Relaxed surfaces of Bi3Pd3O11 (Pn-3)

Miller indices refer to the conventional cell with roughly a = 9.4 Å. A slab's termination, or an adsorbate's site, needn't be the most stable one. Unless it was free, the lattice is the bulk crystal's, which may come from another functional.

A (100) slab (12 Bi, 44 O and 12 Pd atoms, net moment 4.7 μB), relaxed in r2SCAN with the first 41 atoms held:
68
Lattice="9.3352 0 0 0 9.3352 0 0 0 23.6819" pbc="T T F"
O 6.622 0.512 5.902
O 7.38 4.156 5.902
Pd 7.001 2.334 6.233
O 0.699 6.915 6.564
O 3.969 7.088 6.564
Bi 0.025 4.813 6.998
Bi 4.643 9.19 6.998
O 8.626 2.291 7.232
O 5.377 2.376 7.232
O 2.282 5.033 7.615
O 2.386 8.969 7.615
Pd 2.334 7.001 7.719
O 2.334 2.334 7.889
Bi 5.441 5.768 7.979
Bi 8.562 8.235 7.979
O 7.973 6.041 8.152
O 6.03 7.962 8.152
O 4.312 0.763 9.131
O 0.356 3.905 9.131
O 0.356 0.763 9.236
Pd 2.334 0.87 9.183
O 7.001 0.983 9.183
Pd 5.537 2.334 9.183
Pd 8.466 2.334 9.183
O 7.001 3.685 9.183
Pd 2.334 3.798 9.183
O 4.312 3.905 9.236
O 0.983 7.001 9.183
O 3.685 7.001 9.183
O 6.039 6.039 10.146
O 7.964 7.964 10.146
Bi 8.255 5.748 10.437
Bi 5.748 8.255 10.437
O 2.334 2.334 10.534
Pd 2.334 7.001 10.648
O 2.387 5.023 10.755
O 2.281 8.979 10.755
O 8.573 2.281 11.161
O 5.43 2.387 11.161
Bi 0 0 11.517
Bi 4.668 4.668 11.517
O 3.873 6.932 11.863
O 0.795 7.071 11.863
O 7.078 0.363 12.276
O 6.925 4.304 12.276
O 7.001 7.001 12.288
Pd 7.001 2.334 12.411
Bi 3.968 1.159 12.868
O 1.359 1.273 12.892
O 3.309 3.395 12.892
Bi 0.699 3.508 12.868
O 5.602 2.246 13.774
O 8.401 2.421 13.774
O 5.027 5.486 13.769
Pd 7.008 5.566 13.815
Pd 6.995 8.437 13.815
O 8.976 8.517 13.769
O 8.959 5.418 13.857
Pd 0.861 6.945 13.876
Pd 3.807 7.058 13.876
O 5.044 8.585 13.857
O 2.385 5.725 14.258
O 2.282 8.278 14.258
O 3.31 1.453 14.925
O 1.358 3.215 14.925
Bi 1.197 0.967 14.963
Bi 3.47 3.701 14.963
O 7.001 7.001 15.102

A (100) slab (12 Bi, 44 O and 12 Pd atoms, net moment 4.7 μB), relaxed in r2SCAN with the first 39 atoms held:
68
Lattice="9.3352 0 0 0 9.3352 0 0 0 23.6819" pbc="T T F"
O 7.001 7.001 6.069
Bi 1.201 0.965 6.218
Bi 3.466 3.703 6.218
O 3.313 1.454 6.254
O 1.354 3.214 6.254
O 2.385 5.725 6.928
O 2.282 8.277 6.928
O 8.959 5.418 7.302
Pd 0.857 6.945 7.301
Pd 3.81 7.057 7.301
O 5.044 8.585 7.302
O 5.605 2.256 7.424
O 8.398 2.412 7.424
O 5.031 5.484 7.404
Pd 7.012 5.568 7.359
Pd 6.991 8.435 7.359
O 8.972 8.518 7.404
Bi 3.971 1.16 8.311
O 1.363 1.274 8.288
O 3.304 3.394 8.288
Bi 0.697 3.507 8.311
Pd 7.001 2.334 8.795
O 7.054 0.356 8.902
O 6.949 4.312 8.902
O 7.001 7.001 8.881
O 3.905 6.949 9.309
O 0.763 7.054 9.309
Bi 0 0 9.665
Bi 4.668 4.668 9.665
O 8.573 2.281 10.02
O 5.43 2.387 10.02
O 2.387 5.023 10.427
O 2.281 8.979 10.427
Pd 2.334 7.001 10.534
O 2.334 2.334 10.648
Bi 8.255 5.748 10.745
Bi 5.748 8.255 10.745
O 6.039 6.039 11.036
O 7.964 7.964 11.036
O 0.359 0.733 11.887
O 4.309 3.935 11.887
Pd 2.325 0.877 11.982
O 6.969 1.001 11.992
Pd 8.467 2.31 11.985
Pd 5.536 2.357 11.985
O 7.034 3.666 11.992
Pd 2.342 3.791 11.982
O 0.934 7.005 12.005
O 3.733 6.998 12.005
O 4.311 0.76 12.081
O 0.356 3.907 12.081
O 7.974 6.034 13.04
O 6.028 7.968 13.04
Bi 5.418 5.796 13.208
Bi 8.585 8.207 13.208
O 2.334 2.334 13.281
Pd 2.334 7.001 13.447
O 2.299 5.033 13.55
O 2.369 8.97 13.55
O 8.622 2.258 13.94
O 5.381 2.409 13.94
Bi 0.038 4.798 14.185
Bi 4.63 9.204 14.185
O 0.714 6.91 14.613
O 3.954 7.093 14.613
Pd 7.001 2.334 14.942
O 6.593 0.526 15.291
O 7.409 4.142 15.291

A (100) slab with O added as an adsorbate (12 Bi, 45 O and 12 Pd atoms, net moment 3.5 μB), relaxed in r2SCAN with the first 41 atoms held:
69
Lattice="9.3352 0 0 0 9.3352 0 0 0 23.6819" pbc="T T F"
O 6.622 0.512 5.902
O 7.38 4.156 5.902
Pd 7.001 2.334 6.233
O 0.699 6.915 6.564
O 3.969 7.088 6.564
Bi 0.025 4.813 6.998
Bi 4.643 9.19 6.998
O 8.626 2.291 7.232
O 5.377 2.376 7.232
O 2.282 5.033 7.615
O 2.386 8.969 7.615
Pd 2.334 7.001 7.719
O 2.334 2.334 7.889
Bi 5.441 5.768 7.979
Bi 8.562 8.235 7.979
O 7.973 6.041 8.152
O 6.03 7.962 8.152
O 4.312 0.763 9.131
O 0.356 3.905 9.131
O 0.356 0.763 9.236
Pd 2.334 0.87 9.183
O 7.001 0.983 9.183
Pd 5.537 2.334 9.183
Pd 8.466 2.334 9.183
O 7.001 3.685 9.183
Pd 2.334 3.798 9.183
O 4.312 3.905 9.236
O 0.983 7.001 9.183
O 3.685 7.001 9.183
O 6.039 6.039 10.146
O 7.964 7.964 10.146
Bi 8.255 5.748 10.437
Bi 5.748 8.255 10.437
O 2.334 2.334 10.534
Pd 2.334 7.001 10.648
O 2.387 5.023 10.755
O 2.281 8.979 10.755
O 8.573 2.281 11.161
O 5.43 2.387 11.161
Bi 0 0 11.517
Bi 4.668 4.668 11.517
O 3.873 6.922 11.85
O 0.777 7.077 11.863
O 7.075 0.35 12.201
O 6.908 4.3 12.296
Pd 7.016 2.323 12.4
O 6.987 7.004 12.466
Bi 3.736 1.117 12.701
O 1.382 1.288 12.94
O 3.436 3.373 12.95
Bi 0.776 3.649 13.142
O 4.98 5.454 13.738
O 5.601 2.07 13.782
O 8.39 2.426 13.779
Pd 0.807 6.996 13.845
Pd 3.745 7.021 13.827
Pd 6.942 8.433 13.752
O 5.004 8.538 13.761
O 8.906 8.552 13.761
Pd 6.946 5.532 13.876
O 8.911 5.472 13.973
O 2.262 5.742 14.124
O 2.291 8.291 14.079
O 3.389 1.332 14.863
Bi 4.323 3.382 14.923
Bi 1.269 1.063 15.063
O 1.385 3.161 15.065
O 6.901 7.058 15.106
O 6.783 4.207 15.223

A (100) slab with O added as an adsorbate (12 Bi, 45 O and 12 Pd atoms, net moment 2.5 μB), relaxed in r2SCAN with the first 41 atoms held:
69
Lattice="9.3352 0 0 0 9.3352 0 0 0 23.6819" pbc="T T F"
O 6.622 0.512 5.902
O 7.38 4.156 5.902
Pd 7.001 2.334 6.233
O 0.699 6.915 6.564
O 3.969 7.088 6.564
Bi 0.025 4.813 6.998
Bi 4.643 9.19 6.998
O 8.626 2.291 7.232
O 5.377 2.376 7.232
O 2.282 5.033 7.615
O 2.386 8.969 7.615
Pd 2.334 7.001 7.719
O 2.334 2.334 7.889
Bi 5.441 5.768 7.979
Bi 8.562 8.235 7.979
O 7.973 6.041 8.152
O 6.03 7.962 8.152
O 4.312 0.763 9.131
O 0.356 3.905 9.131
O 0.356 0.763 9.236
Pd 2.334 0.87 9.183
O 7.001 0.983 9.183
Pd 5.537 2.334 9.183
Pd 8.466 2.334 9.183
O 7.001 3.685 9.183
Pd 2.334 3.798 9.183
O 4.312 3.905 9.236
O 0.983 7.001 9.183
O 3.685 7.001 9.183
O 6.039 6.039 10.146
O 7.964 7.964 10.146
Bi 8.255 5.748 10.437
Bi 5.748 8.255 10.437
O 2.334 2.334 10.534
Pd 2.334 7.001 10.648
O 2.387 5.023 10.755
O 2.281 8.979 10.755
O 8.573 2.281 11.161
O 5.43 2.387 11.161
Bi 0 0 11.517
Bi 4.668 4.668 11.517
O 3.857 6.904 11.859
O 0.782 7.06 11.864
O 7.096 0.355 12.142
Pd 7.01 2.299 12.426
O 6.922 4.301 12.37
O 7.103 6.962 12.467
Bi 3.555 1.144 12.72
O 1.323 1.369 12.882
Bi 0.543 3.727 12.947
O 3.522 3.366 12.996
O 4.952 8.595 13.479
Pd 6.892 8.569 13.738
O 8.427 2.454 13.799
O 4.985 5.542 13.779
Pd 3.748 7.085 13.804
O 8.919 8.634 13.807
Pd 6.933 5.663 13.863
Pd 0.8 7.026 13.95
O 5.834 1.789 14.034
O 8.871 5.507 14.045
O 2.265 8.363 14.112
O 2.337 5.757 14.284
O 6.541 0.922 14.784
Bi 0.985 1.068 14.945
O 3.15 1.505 14.885
O 1.249 3.322 14.955
Bi 3.333 3.722 15.049
O 6.815 7.147 15.103

A (100) slab (12 Bi, 44 O and 12 Pd atoms, net moment 4 μB), relaxed in r2SCAN with the first 41 atoms held:
68
Lattice="9.3352 0 0 0 9.3352 0 0 0 23.6819" pbc="T T F"
O 6.622 0.512 5.902
O 7.38 4.156 5.902
Pd 7.001 2.334 6.233
O 0.699 6.915 6.564
O 3.969 7.088 6.564
Bi 0.025 4.813 6.998
Bi 4.643 9.19 6.998
O 8.626 2.291 7.232
O 5.377 2.376 7.232
O 2.282 5.033 7.615
O 2.386 8.969 7.615
Pd 2.334 7.001 7.719
O 2.334 2.334 7.889
Bi 5.441 5.768 7.979
Bi 8.562 8.235 7.979
O 7.973 6.041 8.152
O 6.03 7.962 8.152
O 4.312 0.763 9.131
O 0.356 3.905 9.131
O 0.356 0.763 9.236
Pd 2.334 0.87 9.183
O 7.001 0.983 9.183
Pd 5.537 2.334 9.183
Pd 8.466 2.334 9.183
O 7.001 3.685 9.183
Pd 2.334 3.798 9.183
O 4.312 3.905 9.236
O 0.983 7.001 9.183
O 3.685 7.001 9.183
O 6.039 6.039 10.146
O 7.964 7.964 10.146
Bi 8.255 5.748 10.437
Bi 5.748 8.255 10.437
O 2.334 2.334 10.534
Pd 2.334 7.001 10.648
O 2.387 5.023 10.755
O 2.281 8.979 10.755
O 8.573 2.281 11.161
O 5.43 2.387 11.161
Bi 0 0 11.517
Bi 4.668 4.668 11.517
O 3.867 6.937 11.874
O 0.79 7.068 11.862
O 7.063 0.362 12.244
O 6.922 4.302 12.288
Pd 6.997 2.329 12.408
O 6.903 7.115 12.369
Bi 3.949 1.173 12.837
O 1.355 1.26 12.9
O 3.3 3.382 12.893
Bi 0.684 3.505 12.888
O 5.598 2.225 13.771
O 8.392 2.402 13.778
O 5.001 5.46 13.786
Pd 6.98 5.531 13.85
Pd 6.962 8.418 13.776
O 8.936 8.493 13.759
O 8.931 5.408 13.871
Pd 0.835 6.932 13.889
Pd 3.785 7.045 13.884
O 5.027 8.573 13.86
O 2.364 5.712 14.259
O 2.262 8.261 14.272
O 3.314 1.44 14.917
O 1.356 3.201 14.938
Bi 1.214 0.956 14.973
Bi 3.473 3.693 14.963
O 6.96 7.009 15.101

A (100) slab with Cl added as an adsorbate (12 Bi, 1 Cl, 44 O and 12 Pd atoms, net moment 4.5 μB), relaxed in r2SCAN with the first 41 atoms held:
69
Lattice="9.3352 0 0 0 9.3352 0 0 0 23.6819" pbc="T T F"
O 6.622 0.512 5.902
O 7.38 4.156 5.902
Pd 7.001 2.334 6.233
O 0.699 6.915 6.564
O 3.969 7.088 6.564
Bi 0.025 4.813 6.998
Bi 4.643 9.19 6.998
O 8.626 2.291 7.232
O 5.377 2.376 7.232
O 2.282 5.033 7.615
O 2.386 8.969 7.615
Pd 2.334 7.001 7.719
O 2.334 2.334 7.889
Bi 5.441 5.768 7.979
Bi 8.562 8.235 7.979
O 7.973 6.041 8.152
O 6.03 7.962 8.152
O 4.312 0.763 9.131
O 0.356 3.905 9.131
O 0.356 0.763 9.236
Pd 2.334 0.87 9.183
O 7.001 0.983 9.183
Pd 5.537 2.334 9.183
Pd 8.466 2.334 9.183
O 7.001 3.685 9.183
Pd 2.334 3.798 9.183
O 4.312 3.905 9.236
O 0.983 7.001 9.183
O 3.685 7.001 9.183
O 6.039 6.039 10.146
O 7.964 7.964 10.146
Bi 8.255 5.748 10.437
Bi 5.748 8.255 10.437
O 2.334 2.334 10.534
Pd 2.334 7.001 10.648
O 2.387 5.023 10.755
O 2.281 8.979 10.755
O 8.573 2.281 11.161
O 5.43 2.387 11.161
Bi 0 0 11.517
Bi 4.668 4.668 11.517
O 3.881 6.95 11.867
O 0.807 7.091 11.857
O 6.912 4.288 12.2
O 7.064 0.351 12.35
Pd 6.964 2.336 12.4
O 7.014 6.879 12.389
Bi 1.097 3.488 12.618
O 1.225 1.299 12.95
O 3.31 3.344 12.894
Bi 4.085 0.948 12.996
O 9.058 5.409 13.523
O 5.573 2.232 13.773
O 5.088 5.432 13.825
Pd 7.106 5.503 13.759
Pd 0.924 6.939 13.809
O 9.047 8.514 13.786
Pd 7.087 8.411 13.896
O 8.254 2.56 13.998
Pd 3.875 7.019 13.961
O 5.129 8.542 14.023
O 2.418 5.685 14.202
O 2.327 8.286 14.275
O 1.424 3.191 14.85
Bi 1.285 0.946 15.014
O 3.372 1.407 14.978
Bi 3.515 3.694 14.961
O 7.186 6.911 15.109
Cl 7.591 3.55 15.155

A (100) slab with Cl added as an adsorbate (12 Bi, 1 Cl, 44 O and 12 Pd atoms, net moment 2.6 μB), relaxed in r2SCAN with the first 41 atoms held:
69
Lattice="9.3352 0 0 0 9.3352 0 0 0 23.6819" pbc="T T F"
O 6.622 0.512 5.902
O 7.38 4.156 5.902
Pd 7.001 2.334 6.233
O 0.699 6.915 6.564
O 3.969 7.088 6.564
Bi 0.025 4.813 6.998
Bi 4.643 9.19 6.998
O 8.626 2.291 7.232
O 5.377 2.376 7.232
O 2.282 5.033 7.615
O 2.386 8.969 7.615
Pd 2.334 7.001 7.719
O 2.334 2.334 7.889
Bi 5.441 5.768 7.979
Bi 8.562 8.235 7.979
O 7.973 6.041 8.152
O 6.03 7.962 8.152
O 4.312 0.763 9.131
O 0.356 3.905 9.131
O 0.356 0.763 9.236
Pd 2.334 0.87 9.183
O 7.001 0.983 9.183
Pd 5.537 2.334 9.183
Pd 8.466 2.334 9.183
O 7.001 3.685 9.183
Pd 2.334 3.798 9.183
O 4.312 3.905 9.236
O 0.983 7.001 9.183
O 3.685 7.001 9.183
O 6.039 6.039 10.146
O 7.964 7.964 10.146
Bi 8.255 5.748 10.437
Bi 5.748 8.255 10.437
O 2.334 2.334 10.534
Pd 2.334 7.001 10.648
O 2.387 5.023 10.755
O 2.281 8.979 10.755
O 8.573 2.281 11.161
O 5.43 2.387 11.161
Bi 0 0 11.517
Bi 4.668 4.668 11.517
O 3.882 6.927 11.856
O 0.803 7.064 11.869
O 6.938 4.339 12.175
O 7.11 0.396 12.358
Pd 7.015 2.372 12.403
O 7.04 7.024 12.48
Bi 0.78 3.495 12.806
Bi 4.005 1.125 12.93
O 1.337 1.271 12.898
O 3.298 3.403 12.897
O 5.584 2.366 13.735
O 8.407 2.556 13.743
Pd 7.067 5.565 13.746
O 9.012 5.428 13.767
O 5.099 5.484 13.763
Pd 0.93 6.948 13.846
O 9.051 8.511 13.759
Pd 3.878 7.055 13.907
Pd 7.081 8.45 13.917
O 5.112 8.573 13.908
O 2.339 8.284 14.237
O 2.428 5.737 14.25
O 3.315 1.466 14.941
O 1.36 3.225 14.9
Bi 1.161 0.979 14.983
Bi 3.47 3.69 14.982
O 7.099 6.916 15.119
Cl 7.198 0.478 15.753
